Relaxed structures from a DFT study of gaseous TeHF; name: fluorohydridotellurium

They can include metastable forms and fragments. An ion may have rearranged or come apart. Learned potentials proposed many of the starting structures.

The neutral form of TeHF (1 F, 1 H and 1 Te atoms, singlet), relaxed in ωB97X-D3(BJ):
3
pbc="F F F"
Te -0.667 0.41 -0.235
H -0.556 -1.109 0.413
F 1.223 0.699 -0.178

The cation of TeHF (1 F, 1 H and 1 Te atoms, charge +1, doublet), relaxed in ωB97X-D3(BJ):
3
pbc="F F F"
Te -0.666 0.396 -0.202
H -0.478 -1.121 0.457
F 1.144 0.725 -0.255

The anion of TeHF (1 F, 1 H and 1 Te atoms, charge -1, doublet), relaxed in ωB97X-D3(BJ):
3
pbc="F F F"
Te -0.867 0.426 -0.302
H -0.537 -1.034 0.398
F 1.404 0.608 -0.096
